Relaxed structures from a DFT study of these cases:
- Mo(C6H6)2 adsorbed on a full inhibitor layer of (dimethylamino)trimethylsilane (bound by SiMe3(NMe2) → SiC5H14N* + ½ H2; 2.0 per nm²) on bare W(110)
- the reaction Mo(C6H6)2 → C12H11Mo* + H* (by C-H scission) at a full inhibitor layer of (dimethylamino)trimethylsilane (bound by SiMe3(NMe2) → SiC5H14N* + ½ H2; 2.0 per nm²) on bare W(110)
- Mo(C6H6)2 adsorbed on a full inhibitor layer of (dimethylamino)trimethylsilane (bound by SiMe3(NMe2) → SiC5H14N* + ½ H2; 2.0 per nm²), less one molecule per cell, on bare W(110)
- the reaction Mo(C6H6)2 → C12H11Mo* + H* (by C-H scission) at a full inhibitor layer of (dimethylamino)trimethylsilane (bound by SiMe3(NMe2) → SiC5H14N* + ½ H2; 2.0 per nm²), less one molecule per cell, on bare W(110)

They can include metastable forms and reference structures, such as a clean host or a free molecule. Learned potentials proposed many of the starting structures, and made any amorphous part.

A slab (C27H54MoN3Si3W84), relaxed in r2SCAN+rVV10 with the first 42 atoms held:
172
Lattice="12.9382 0 0 -5.9863 11.47 0 0 0 30" pbc="T T F"
W 3.862 0.273 6
W 11.586 0.819 6
W 6.373 1.365 6
W 1.159 1.912 6
W 8.883 2.458 6
W 3.669 3.004 6
W -1.545 3.55 6
W 6.179 4.096 6
W 0.965 4.643 6
W 8.69 5.189 6
W 3.476 5.735 6
W -1.738 6.281 6
W 5.986 6.827 6
W 0.772 7.374 6
W 8.497 7.92 6
W 3.283 8.466 6
W -1.931 9.012 6
W 5.793 9.558 6
W 0.579 10.104 6
W -4.635 10.651 6
W 3.09 11.197 6
W 0 0 8.235
W 7.724 0.546 8.235
W 2.51 1.092 8.235
W 10.235 1.639 8.235
W 5.021 2.185 8.235
W -0.193 2.731 8.235
W 7.531 3.277 8.235
W 2.317 3.823 8.235
W 10.042 4.37 8.235
W 4.828 4.916 8.235
W -0.386 5.462 8.235
W 7.338 6.008 8.235
W 2.124 6.554 8.235
W -3.09 7.101 8.235
W 4.635 7.647 8.235
W -0.579 8.193 8.235
W 7.145 8.739 8.235
W 1.931 9.285 8.235
W -3.283 9.832 8.235
W 4.441 10.378 8.235
W -0.772 10.924 8.235
W 8.477 7.935 10.432
W 3.861 0.255 10.472
W 11.593 0.82 10.471
W 6.372 1.36 10.465
W 1.154 1.9 10.493
W 8.871 2.457 10.465
W 3.661 2.992 10.461
W -1.538 3.571 10.468
W 6.193 4.093 10.456
W 0.961 4.646 10.495
W 8.693 5.198 10.474
W 3.48 5.736 10.45
W -1.716 6.291 10.473
W 5.983 6.825 10.459
W 0.777 7.369 10.516
W 3.275 8.466 10.504
W -1.944 9.007 10.466
W 5.799 9.563 10.467
W 0.583 10.098 10.498
W -4.625 10.671 10.484
W 3.075 11.195 10.484
W 10.219 1.731 12.568
W 5.069 2.121 12.575
W 2.36 3.789 12.595
W 10.032 4.388 12.625
W 4.89 4.851 12.585
W -3.122 7.077 12.62
W 7.097 8.75 12.579
W -3.284 9.832 12.639
W 4.432 10.431 12.639
W -0.742 10.932 12.616
W -0.008 0.038 12.714
W 7.756 0.543 12.738
W -0.182 2.736 12.679
W 7.519 3.312 12.669
W -0.377 5.447 12.727
W 7.32 6.034 12.672
W 2.186 6.483 12.712
W 4.623 7.682 12.655
W -0.613 8.236 12.713
W 2.562 1.067 12.758
W 1.875 9.232 12.783
C 9.424 0.505 14.376
C 6.524 4.869 14.434
H 10.163 1.388 14.464
H 5.387 4.672 14.542
C 3.303 7.486 14.527
C -2.544 8.287 14.469
H 4.145 11.065 14.55
C -0.15 1.22 14.649
H 2.758 9.659 14.617
H -0.303 2.352 14.729
H 6.966 3.837 14.665
H 4.44 7.598 14.703
H 3.536 3.432 14.815
H 3.151 5.329 14.796
C -2.802 6.85 14.754
H -3.377 8.971 14.756
H 1.728 3.453 14.915
Mo 0.523 7.347 15.023
C 2.455 8.633 14.964
H 11.855 0.853 15.081
N 2.669 1.55 15.118
C 2.697 6.266 15.094
C -1.257 8.767 15.102
H -1.108 9.847 15.082
H 4.763 1.529 15.315
C 2.656 3.009 15.322
C -1.608 6.141 15.347
H 9.245 6.667 15.346
H 7.634 7.871 15.305
H -1.667 5.054 15.391
H -2.003 11.452 15.619
H -5.029 9.944 15.682
C 3.891 1.053 15.772
H 6.835 1.872 15.807
Si 1.17 0.908 15.893
H 5.999 8.132 15.865
H 9.902 3.144 16.003
Si 6.717 5.743 16.117
C 6.92 7.591 16.085
Si 8.977 0.832 16.214
H 5.274 10.525 16.158
H 6.575 0.223 16.338
C 1.868 8.662 16.261
H 2.716 3.282 16.379
C 2.061 6.252 16.369
C -0.978 8.192 16.404
C -4.623 10.612 16.439
C 7.169 1.121 16.526
C -1.097 6.791 16.509
H 9.115 5.086 16.616
H -3.588 10.321 16.63
H 11.058 2.032 16.729
C 10.004 2.318 16.709
H 1.517 9.597 16.671
H 3.891 1.279 16.849
H 5.344 3.35 16.754
H 1.892 5.311 16.881
C 1.759 7.469 16.999
H 7.308 7.942 17.046
C 8.135 4.998 17.079
N 5.276 5.424 17.071
H -0.657 8.814 17.233
C 4.861 10.5 17.17
N 3.491 10.962 17.202
H 0.575 2.93 17.287
H 7.949 3.938 17.256
H -0.776 6.257 17.399
H -5.18 10.456 17.366
H 6.967 1.484 17.537
C 0.883 1.899 17.476
C 5.12 4.065 17.547
H 4.914 9.46 17.511
H 9.74 2.678 17.707
H 4.866 7.383 17.711
H 5.522 11.09 17.827
H 4.088 3.893 17.876
H 0.083 1.421 18.048
H 1.293 7.479 17.978
H 1.765 1.919 18.124
H 8.183 5.492 18.056
C 4.911 6.37 18.109
H 5.774 3.831 18.406
H 3.915 6.128 18.497
C 2.914 10.77 18.517
H 1.864 11.061 18.533
H 2.974 9.711 18.802
H 5.606 6.363 18.967
H 3.436 11.347 19.298

A slab (C27H54MoN3Si3W84), relaxed in r2SCAN+rVV10 with the first 42 atoms held:
172
Lattice="12.9382 0 0 -5.9863 11.47 0 0 0 30" pbc="T T F"
W 3.862 0.273 6
W 11.586 0.819 6
W 6.373 1.365 6
W 1.159 1.912 6
W 8.883 2.458 6
W 3.669 3.004 6
W -1.545 3.55 6
W 6.179 4.096 6
W 0.965 4.643 6
W 8.69 5.189 6
W 3.476 5.735 6
W -1.738 6.281 6
W 5.986 6.827 6
W 0.772 7.374 6
W 8.497 7.92 6
W 3.283 8.466 6
W -1.931 9.012 6
W 5.793 9.558 6
W 0.579 10.104 6
W -4.635 10.651 6
W 3.09 11.197 6
W 0 0 8.235
W 7.724 0.546 8.235
W 2.51 1.092 8.235
W 10.235 1.639 8.235
W 5.021 2.185 8.235
W -0.193 2.731 8.235
W 7.531 3.277 8.235
W 2.317 3.823 8.235
W 10.042 4.37 8.235
W 4.828 4.916 8.235
W -0.386 5.462 8.235
W 7.338 6.008 8.235
W 2.124 6.554 8.235
W -3.09 7.101 8.235
W 4.635 7.647 8.235
W -0.579 8.193 8.235
W 7.145 8.739 8.235
W 1.931 9.285 8.235
W -3.283 9.832 8.235
W 4.441 10.378 8.235
W -0.772 10.924 8.235
W 5.992 6.825 10.446
W 8.485 7.925 10.443
W 3.869 0.267 10.457
W 11.59 0.814 10.469
W 6.375 1.359 10.463
W 1.149 1.9 10.492
W 8.871 2.451 10.458
W 3.665 2.993 10.46
W -1.537 3.57 10.464
W 6.186 4.099 10.466
W 0.965 4.637 10.468
W 8.69 5.198 10.474
W 3.483 5.745 10.457
W -1.726 6.294 10.486
W 0.768 7.365 10.522
W 3.271 8.468 10.504
W -1.935 9.005 10.473
W 5.805 9.553 10.469
W 0.586 10.09 10.507
W -4.619 10.668 10.477
W 3.072 11.184 10.484
W 10.215 1.724 12.573
W 5.064 2.117 12.578
W 2.345 3.797 12.583
W 9.992 4.364 12.592
W 4.877 4.866 12.598
W 7.136 8.762 12.612
W -3.307 9.89 12.585
W 4.431 10.451 12.639
W -0.746 10.903 12.622
W 0.002 0.049 12.715
W 7.758 0.523 12.718
W 2.564 1.109 12.749
W -0.186 2.732 12.675
W 7.506 3.302 12.669
W 7.327 6.036 12.662
W 2.13 6.467 12.669
W -3.146 7.114 12.651
W 4.607 7.675 12.705
W -0.658 8.222 12.744
W -0.386 5.446 12.765
W 1.867 9.181 12.817
H 5.447 9.077 13.684
H -1.448 4.935 14.31
C 9.431 0.492 14.362
C 6.584 4.881 14.418
C 3.33 7.601 14.389
H 10.123 1.404 14.507
C -1.879 7.172 14.52
H 4.178 11.081 14.535
H 7.025 3.846 14.65
H 5.461 4.684 14.581
H -3.046 6.987 14.599
H 2.691 9.755 14.599
C -0.164 1.182 14.658
H 3.414 5.442 14.724
H -0.149 2.321 14.753
C -1.076 5.944 14.847
H 3.532 3.427 15.039
C 2.534 8.712 14.991
H 11.828 0.922 15.144
N 2.659 1.52 15.125
H 1.741 3.45 15.081
C 2.988 6.367 15.096
H -1.735 9.274 15.176
H 4.741 1.529 15.281
Mo 0.748 7.214 15.363
H 7.083 8.139 15.371
C -1.426 8.259 15.397
H -4.036 9.857 15.379
C 2.643 2.957 15.474
H -1.967 11.404 15.464
C 3.898 0.985 15.715
Si 1.193 0.741 15.832
H 5.407 7.797 15.809
H 0.634 10.983 15.791
H 8.593 3.159 15.867
H 9.333 5.201 15.935
H 6.465 1.242 15.963
H 5.086 10.204 15.985
Si 8.802 0.716 16.142
Si 6.884 5.807 16.062
C 6.444 7.607 16.08
C -0.619 5.619 16.164
C -4.402 10.438 16.23
C 2.077 8.717 16.346
C 6.98 0.372 16.362
H -0.35 4.601 16.43
C 2.561 6.339 16.442
H 10.173 2.73 16.511
H 6.11 3.122 16.522
C 9.104 2.5 16.569
H 2.673 3.104 16.561
C 8.675 5.714 16.636
H 7.63 9.947 16.584
C -0.948 7.982 16.694
H 3.918 1.121 16.807
H 9.059 6.731 16.763
H 1.776 9.633 16.827
H 2.548 5.393 16.971
C 4.789 10.266 17.033
H -3.667 10.394 17.041
C -0.599 6.67 17.105
C 2.171 7.525 17.095
H 6.647 8.011 17.077
N 5.766 5.071 17.197
H 4.467 9.261 17.339
N 3.758 11.244 17.255
H 6.696 0.259 17.415
H 0.519 2.567 17.436
C 5.832 3.648 17.436
H -0.768 8.809 17.375
C 0.827 1.521 17.511
H 8.762 2.743 17.577
H 8.76 5.207 17.6
H 5.689 10.507 17.62
H 4.855 3.264 17.758
H -0.006 0.974 17.964
H -0.243 6.496 18.112
H 1.878 7.516 18.137
H 1.668 1.461 18.208
H 6.562 3.37 18.217
H 5.139 6.826 18.17
C 5.341 5.778 18.388
C 3.382 11.3 18.653
H 8.624 0.607 18.834
H 4.411 5.336 18.771
H 2.963 10.342 19.003
H 6.079 5.729 19.207
H 10.239 0.054 19.285

A slab (C27H54MoN3Si3W84), relaxed in r2SCAN+rVV10 with the first 42 atoms held:
172
Lattice="12.9382 0 0 -5.9863 11.47 0 0 0 30" pbc="T T F"
W 3.862 0.273 6
W 11.586 0.819 6
W 6.373 1.365 6
W 1.159 1.912 6
W 8.883 2.458 6
W 3.669 3.004 6
W -1.545 3.55 6
W 6.179 4.096 6
W 0.965 4.643 6
W 8.69 5.189 6
W 3.476 5.735 6
W -1.738 6.281 6
W 5.986 6.827 6
W 0.772 7.374 6
W 8.497 7.92 6
W 3.283 8.466 6
W -1.931 9.012 6
W 5.793 9.558 6
W 0.579 10.104 6
W -4.635 10.651 6
W 3.09 11.197 6
W 0 0 8.235
W 7.724 0.546 8.235
W 2.51 1.092 8.235
W 10.235 1.639 8.235
W 5.021 2.185 8.235
W -0.193 2.731 8.235
W 7.531 3.277 8.235
W 2.317 3.823 8.235
W 10.042 4.37 8.235
W 4.828 4.916 8.235
W -0.386 5.462 8.235
W 7.338 6.008 8.235
W 2.124 6.554 8.235
W -3.09 7.101 8.235
W 4.635 7.647 8.235
W -0.579 8.193 8.235
W 7.145 8.739 8.235
W 1.931 9.285 8.235
W -3.283 9.832 8.235
W 4.441 10.378 8.235
W -0.772 10.924 8.235
W -1.936 9.003 10.449
W 3.869 0.265 10.462
W 11.589 0.817 10.474
W 6.361 1.353 10.469
W 1.151 1.904 10.493
W 8.868 2.449 10.463
W 3.66 2.992 10.463
W -1.542 3.564 10.463
W 6.193 4.096 10.474
W 0.963 4.646 10.503
W 8.692 5.193 10.471
W 3.495 5.732 10.464
W -1.72 6.293 10.485
W 5.99 6.823 10.47
W 0.798 7.36 10.46
W 8.482 7.908 10.456
W 3.275 8.461 10.495
W 5.796 9.554 10.475
W 0.577 10.092 10.509
W -4.636 10.667 10.465
W 3.074 11.194 10.476
W -3.351 9.864 12.53
W 10.2 1.721 12.565
W 5.054 2.083 12.59
W 2.348 3.78 12.601
W 10.04 4.39 12.613
W 4.885 4.821 12.59
W -3.125 7.09 12.644
W 7.105 8.754 12.622
W 4.392 10.401 12.64
W 12.901 0.031 12.703
W 7.72 0.52 12.737
W 2.555 1.083 12.744
W -0.193 2.723 12.695
W 7.504 3.32 12.663
W -0.37 5.406 12.68
W 7.357 6.026 12.723
W 2.132 6.539 12.719
W 4.573 7.668 12.714
W -0.623 8.21 12.696
W 1.899 9.26 12.691
W -0.759 10.876 12.672
H 6.305 7.433 13.719
C 9.336 0.537 14.391
H 10.088 1.414 14.466
C 6.632 4.85 14.496
C -1.884 7.825 14.451
C -0.211 1.18 14.649
H 5.503 4.72 14.628
H 3.257 5.107 14.582
C 3.443 7.263 14.602
H -3.016 7.785 14.59
C -1.335 9.217 14.562
H -2.146 9.983 14.61
H 4.03 11.105 14.591
H 7.024 3.791 14.688
H -0.195 2.319 14.755
H 3.595 3.176 15.004
H 1.806 3.291 15.017
H 11.765 0.927 15.097
H -1.391 5.786 15.066
C 2.959 6.014 15.115
N 2.622 1.335 15.18
C -1.137 6.832 15.246
Mo 1.157 7.496 15.241
H 3.528 9.392 15.158
H 4.695 0.988 15.315
H 9.429 5.616 15.446
C 2.68 2.778 15.453
C 3.178 8.417 15.451
H -4.392 9.741 15.453
C -0.304 9.363 15.607
H 6.556 1.796 15.71
H 0.207 10.315 15.662
H 9.518 3.34 15.84
H 6.231 7.98 15.831
Si 1.084 0.69 15.869
C 3.788 0.758 15.878
H -2.285 11.15 15.965
Si 8.81 0.985 16.188
Si 7.088 5.628 16.189
C 2.231 5.882 16.336
C -4.742 10.351 16.289
H 5.104 10.677 16.261
C 8.919 5.936 16.357
H 2.702 2.981 16.53
H 4.873 3.905 16.465
H 9.11 7.006 16.476
C -0.648 7.163 16.537
C 7.019 1.285 16.556
H 10.813 2.422 16.604
C 9.729 2.57 16.586
H 1.836 4.925 16.649
C 6.153 7.196 16.585
H 7.215 9.965 16.571
C -0.267 8.517 16.728
H 6.454 0.377 16.766
H 5.095 6.996 16.752
C 2.693 8.237 16.766
H 3.882 1.178 16.889
H -4.078 10.21 17.147
H 9.377 5.414 17.197
C 2.232 6.988 17.212
H -0.555 6.425 17.325
C 4.713 10.736 17.279
N 3.34 11.199 17.291
H 6.952 1.955 17.415
H 0.516 2.607 17.404
N 6.638 4.471 17.435
H 2.576 9.12 17.378
C 0.833 1.568 17.524
C 5.249 4.066 17.474
H 6.57 7.581 17.524
H 9.412 2.949 17.562
H 0.192 8.833 17.658
H 4.784 9.727 17.706
H 5.376 11.388 17.865
H 5.136 3.121 18.021
H 4.597 4.81 17.964
H 0.062 1.058 18.104
H 1.743 1.559 18.132
H 1.743 6.914 18.177
H 7.783 0.074 18.685
C 2.853 11.278 18.66
C 7.15 4.62 18.782
H 8.189 4.948 18.778
H 2.971 10.306 19.158
H 9.394 0.544 19.265
H 7.105 3.659 19.313
H 6.57 5.345 19.38

A slab (C15H42N3Si3W84), relaxed in r2SCAN+rVV10 with the first 42 atoms held:
147
Lattice="12.9382 0 0 -5.9863 11.47 0 0 0 25" pbc="T T F"
W 3.862 0.273 6
W 11.586 0.819 6
W 6.373 1.365 6
W 1.159 1.912 6
W 8.883 2.458 6
W 3.669 3.004 6
W -1.545 3.55 6
W 6.179 4.096 6
W 0.965 4.643 6
W 8.69 5.189 6
W 3.476 5.735 6
W -1.738 6.281 6
W 5.986 6.827 6
W 0.772 7.374 6
W 8.497 7.92 6
W 3.283 8.466 6
W -1.931 9.012 6
W 5.793 9.558 6
W 0.579 10.104 6
W -4.635 10.651 6
W 3.09 11.197 6
W 0 0 8.235
W 7.724 0.546 8.235
W 2.51 1.092 8.235
W 10.235 1.639 8.235
W 5.021 2.185 8.235
W -0.193 2.731 8.235
W 7.531 3.277 8.235
W 2.317 3.823 8.235
W 10.042 4.37 8.235
W 4.828 4.916 8.235
W -0.386 5.462 8.235
W 7.338 6.008 8.235
W 2.124 6.554 8.235
W -3.09 7.101 8.235
W 4.635 7.647 8.235
W -0.579 8.193 8.235
W 7.145 8.739 8.235
W 1.931 9.285 8.235
W -3.283 9.832 8.235
W 4.441 10.378 8.235
W -0.772 10.924 8.235
W 3.863 0.266 10.465
W 11.587 0.811 10.477
W 6.366 1.367 10.46
W 1.152 1.899 10.497
W 8.872 2.449 10.461
W 3.66 2.999 10.476
W -1.544 3.558 10.468
W 6.185 4.101 10.468
W 0.962 4.631 10.482
W 8.688 5.186 10.475
W 3.471 5.732 10.463
W -1.734 6.282 10.472
W 5.981 6.823 10.477
W 0.771 7.369 10.473
W 8.494 7.917 10.464
W 3.288 8.468 10.48
W -1.931 9.01 10.471
W 5.806 9.561 10.464
W 0.581 10.105 10.483
W -4.622 10.661 10.472
W 3.079 11.195 10.474
W 10.2 1.709 12.583
W 5.044 2.125 12.583
W 2.346 3.828 12.633
W 10.043 4.388 12.628
W -0.384 5.447 12.637
W 2.131 6.553 12.63
W -3.092 7.097 12.625
W 4.622 7.669 12.632
W -0.577 8.179 12.646
W 7.13 8.756 12.609
W 1.897 9.23 12.649
W -3.292 9.831 12.617
W -0.751 10.888 12.629
W 12.916 0.022 12.704
W 7.733 0.533 12.71
W 2.546 1.095 12.747
W -0.198 2.713 12.686
W 7.508 3.303 12.661
W 4.856 4.891 12.654
W 7.349 6.032 12.683
W 4.398 10.38 12.654
C 9.363 0.417 14.313
C 6.642 4.798 14.394
H 10.013 1.346 14.526
H 4.114 11.008 14.526
C -0.208 1.125 14.65
H 7.039 3.736 14.618
H 5.516 4.672 14.609
H -0.253 2.251 14.789
H 3.291 3.473 14.914
H 11.785 0.802 15.095
N 2.595 1.482 15.105
H 1.522 3.334 15.134
H 4.682 1.571 15.303
H -3.822 9.845 15.348
C 2.49 2.922 15.437
H 9.073 6.997 15.506
H -1.982 11.421 15.481
H 6.125 7.821 15.625
C 3.846 1.002 15.718
H 0.337 11.261 15.739
Si 1.155 0.642 15.807
H 2.999 8.578 15.75
H 9.618 5.384 15.961
Si 8.705 0.366 16.142
H 6.573 1.507 16.081
Si 7.128 5.604 16.057
H 7.542 9.74 16.115
C -4.462 10.309 16.105
C 8.896 6.17 16.199
H 4.907 6.714 16.236
C 5.952 7.021 16.349
H 5.198 9.775 16.263
C 6.876 0.497 16.359
H 1.511 9.278 16.401
H 2.618 3.099 16.512
H 4.987 3.853 16.509
H 9.088 2.741 16.573
C 2.569 9.112 16.612
H 3.84 1.147 16.808
H 10.604 1.871 16.823
N 3.249 10.37 16.876
C 9.524 1.822 16.977
H -3.984 10.187 17.082
C 4.661 10.183 17.135
H 9.101 6.536 17.209
N 6.884 4.357 17.258
H 6.624 0.331 17.411
H 6.081 7.427 17.356
H 5.125 11.13 17.415
C 0.829 1.362 17.516
H 0.439 2.381 17.485
C 5.526 3.887 17.457
H 2.644 8.452 17.486
H 5.527 2.873 17.874
H 0.087 0.74 18.024
H 4.805 9.48 17.964
H 1.723 1.356 18.146
H 9.33 1.806 18.053
H 4.951 4.529 18.146
H 8.668 4.604 18.343
C 7.618 4.371 18.51
H 7.569 3.381 18.978
H 7.212 5.094 19.237

A slab (C22H40MoN2Si2W84), relaxed in r2SCAN+rVV10 with the first 42 atoms held:
151
Lattice="12.9382 0 0 -5.9863 11.47 0 0 0 25" pbc="T T F"
W 3.862 0.273 6
W 11.586 0.819 6
W 6.373 1.365 6
W 1.159 1.912 6
W 8.883 2.458 6
W 3.669 3.004 6
W -1.545 3.55 6
W 6.179 4.096 6
W 0.965 4.643 6
W 8.69 5.189 6
W 3.476 5.735 6
W -1.738 6.281 6
W 5.986 6.827 6
W 0.772 7.374 6
W 8.497 7.92 6
W 3.283 8.466 6
W -1.931 9.012 6
W 5.793 9.558 6
W 0.579 10.104 6
W -4.635 10.651 6
W 3.09 11.197 6
W 0 0 8.235
W 7.724 0.546 8.235
W 2.51 1.092 8.235
W 10.235 1.639 8.235
W 5.021 2.185 8.235
W -0.193 2.731 8.235
W 7.531 3.277 8.235
W 2.317 3.823 8.235
W 10.042 4.37 8.235
W 4.828 4.916 8.235
W -0.386 5.462 8.235
W 7.338 6.008 8.235
W 2.124 6.554 8.235
W -3.09 7.101 8.235
W 4.635 7.647 8.235
W -0.579 8.193 8.235
W 7.145 8.739 8.235
W 1.931 9.285 8.235
W -3.283 9.832 8.235
W 4.441 10.378 8.235
W -0.772 10.924 8.235
W -1.766 6.275 10.443
W -1.925 9.004 10.444
W 5.802 9.562 10.442
W 3.869 0.253 10.464
W 11.591 0.837 10.484
W 6.371 1.374 10.452
W 1.174 1.917 10.528
W 8.885 2.462 10.482
W 3.665 2.981 10.472
W -1.534 3.567 10.477
W 6.18 4.111 10.475
W 0.962 4.625 10.488
W 8.68 5.181 10.484
W 3.458 5.712 10.475
W 5.973 6.827 10.456
W 0.77 7.373 10.492
W 8.488 7.916 10.473
W 3.274 8.468 10.479
W 0.591 10.106 10.485
W -4.623 10.678 10.479
W 3.078 11.183 10.477
W 10.248 1.654 12.611
W 5.078 2.157 12.589
W 4.823 4.907 12.585
W 2.13 6.564 12.635
W -3.112 7.081 12.591
W 4.58 7.653 12.606
W -0.601 8.201 12.597
W 7.093 8.721 12.556
W 4.424 10.361 12.612
W -0.718 10.909 12.593
W 0.03 0.03 12.715
W 7.767 0.523 12.657
W 2.612 1.061 12.735
W 7.543 3.256 12.663
W 9.965 4.384 12.718
W -0.455 5.453 12.687
W 7.306 6.061 12.738
W -3.286 9.803 12.665
W -0.262 2.708 12.774
W 2.308 3.788 12.758
W 1.876 9.222 12.835
C 9.393 0.299 14.303
H 6.836 10.437 14.339
C 1.409 5.208 14.404
C -3.886 10.916 14.53
H 4.143 10.873 14.505
H -3.574 9.753 14.6
H 10.009 1.137 14.739
H 7.833 3.346 14.701
C 8.891 3.786 14.658
C -0.051 5.076 14.747
H 1.805 6.235 14.67
C -5.328 11.179 14.844
H 3.34 4.305 15.036
Mo 1.178 1.912 15.07
C 2.261 4.16 15.087
H 5.058 5.908 15.122
N 7.155 6.105 15.149
H 3.985 0.395 15.164
H 9.437 3.006 15.204
H -2.58 7.033 15.24
H 5.928 0.661 15.317
C -0.368 3.706 15.31
H 6.201 7.981 15.277
H 7.973 8.055 15.315
N 1.945 9.432 15.273
C 2.923 0.337 15.359
H -1.429 3.506 15.421
H 5.929 4.379 15.37
H -0.383 5.87 15.423
H -0.168 9.569 15.441
H 3.986 8.909 15.549
C 5.92 5.441 15.625
H 2.87 7.556 15.587
H 0.488 7.938 15.602
C 7.104 7.493 15.662
Si 2.243 11.186 15.655
Si 8.623 5.242 15.778
C 3.002 8.593 15.897
C 0.655 8.989 15.857
C 0.161 0.147 16.11
C 6.678 0.653 16.104
C -2.948 6.466 16.103
H 6.968 1.694 16.277
H 12.048 0.063 16.358
C 1.806 3.66 16.35
C 0.427 3.417 16.485
H -2.099 5.906 16.507
C 2.461 0.764 16.625
H 5.799 5.56 16.71
H 7.072 7.509 16.762
H -3.266 7.174 16.874
H 6.259 0.256 17.035
C 1.112 0.637 17.025
H 2.955 8.653 16.991
H 0.665 9.086 16.953
H 2.504 3.5 17.163
H 4.192 10.778 17.226
H 3.161 1.263 17.286
C 3.226 11.283 17.264
H -0.004 3.07 17.417
H 9.395 0.871 17.481
H 7.449 3.811 17.497
C 8.218 4.586 17.502
H 9.127 4.141 17.919
H 0.803 1.012 17.992
H 2.667 10.874 18.111
H 7.903 5.372 18.193

A slab (C22H40MoN2Si2W84), relaxed in r2SCAN+rVV10 with the first 42 atoms held:
151
Lattice="12.9382 0 0 -5.9863 11.47 0 0 0 25" pbc="T T F"
W 3.862 0.273 6
W 11.586 0.819 6
W 6.373 1.365 6
W 1.159 1.912 6
W 8.883 2.458 6
W 3.669 3.004 6
W -1.545 3.55 6
W 6.179 4.096 6
W 0.965 4.643 6
W 8.69 5.189 6
W 3.476 5.735 6
W -1.738 6.281 6
W 5.986 6.827 6
W 0.772 7.374 6
W 8.497 7.92 6
W 3.283 8.466 6
W -1.931 9.012 6
W 5.793 9.558 6
W 0.579 10.104 6
W -4.635 10.651 6
W 3.09 11.197 6
W 0 0 8.235
W 7.724 0.546 8.235
W 2.51 1.092 8.235
W 10.235 1.639 8.235
W 5.021 2.185 8.235
W -0.193 2.731 8.235
W 7.531 3.277 8.235
W 2.317 3.823 8.235
W 10.042 4.37 8.235
W 4.828 4.916 8.235
W -0.386 5.462 8.235
W 7.338 6.008 8.235
W 2.124 6.554 8.235
W -3.09 7.101 8.235
W 4.635 7.647 8.235
W -0.579 8.193 8.235
W 7.145 8.739 8.235
W 1.931 9.285 8.235
W -3.283 9.832 8.235
W 4.441 10.378 8.235
W -0.772 10.924 8.235
W -1.766 6.276 10.445
W -1.924 9.003 10.444
W 3.871 0.255 10.464
W 11.571 0.838 10.456
W 6.372 1.376 10.451
W 1.167 1.914 10.538
W 8.881 2.467 10.48
W 3.666 2.981 10.472
W -1.534 3.571 10.475
W 6.18 4.112 10.474
W 0.962 4.625 10.49
W 8.68 5.185 10.485
W 3.456 5.711 10.473
W 5.974 6.83 10.459
W 0.77 7.37 10.49
W 8.485 7.92 10.479
W 3.274 8.468 10.48
W 5.804 9.562 10.45
W 0.593 10.104 10.482
W -4.624 10.681 10.49
W 3.071 11.185 10.464
W 10.255 1.655 12.592
W 5.088 2.155 12.594
W 4.823 4.896 12.584
W 2.122 6.555 12.637
W -3.107 7.084 12.593
W 4.575 7.629 12.603
W -0.597 8.192 12.595
W 7.104 8.718 12.591
W 4.401 10.347 12.628
W -0.694 10.911 12.589
W 0.029 0.024 12.747
W 7.777 0.521 12.65
W 2.645 1.055 12.74
W 7.545 3.258 12.663
W 9.967 4.382 12.722
W -0.454 5.449 12.698
W 7.307 6.067 12.736
W -3.254 9.802 12.657
W -0.257 2.701 12.771
W 2.309 3.781 12.764
W 1.876 9.215 12.838
H 5.964 10.135 13.649
C 9.371 0.325 14.302
C 1.401 5.198 14.413
C -3.709 10.94 14.526
H 4.097 10.879 14.498
H -3.403 9.782 14.609
H 10.012 1.148 14.728
H 7.83 3.358 14.706
C 8.885 3.805 14.662
H 1.79 6.225 14.683
C -5.165 11.202 14.654
C -0.057 5.043 14.757
Mo 1.2 1.905 15.042
H 3.341 4.299 15.015
C 2.263 4.148 15.078
H 5.056 5.94 15.119
N 7.154 6.133 15.143
H 9.438 3.029 15.209
H -2.573 7.043 15.231
H 4.078 0.469 15.349
H 5.988 0.76 15.313
C -0.351 3.675 15.337
H 6.198 8.009 15.269
H 7.972 8.089 15.277
N 1.941 9.453 15.283
C 3.008 0.34 15.442
H -1.409 3.455 15.442
H 5.924 4.413 15.383
H -0.404 5.839 15.424
H -0.172 9.611 15.444
C 5.918 5.478 15.626
C 7.11 7.527 15.641
H 2.847 7.569 15.594
H 0.468 7.973 15.6
H 3.977 8.911 15.566
Si 2.254 11.206 15.675
Si 8.617 5.266 15.777
C 0.178 0.017 15.894
C 2.988 8.603 15.908
C 0.645 9.02 15.861
H 6.056 11.403 16.026
C 6.707 0.693 16.126
C -2.95 6.487 16.098
C 1.831 3.626 16.344
H 7.026 1.715 16.356
C 0.454 3.379 16.5
H -2.107 5.929 16.516
C 2.387 0.715 16.656
H 5.797 5.608 16.71
H 7.095 7.557 16.741
C 1.012 0.498 16.922
H -3.272 7.206 16.857
H 6.241 0.273 17.023
H 2.938 8.66 17.002
H 0.652 9.113 16.957
H 2.546 3.461 17.141
H 4.23 10.789 17.209
C 3.263 11.29 17.267
H 2.983 1.23 17.4
H 0.04 3.014 17.433
H 9.433 0.877 17.487
H 7.43 3.856 17.507
C 8.208 4.622 17.505
H 0.604 0.799 17.88
H 9.113 4.171 17.925
H 2.719 10.874 18.12
H 7.901 5.417 18.19
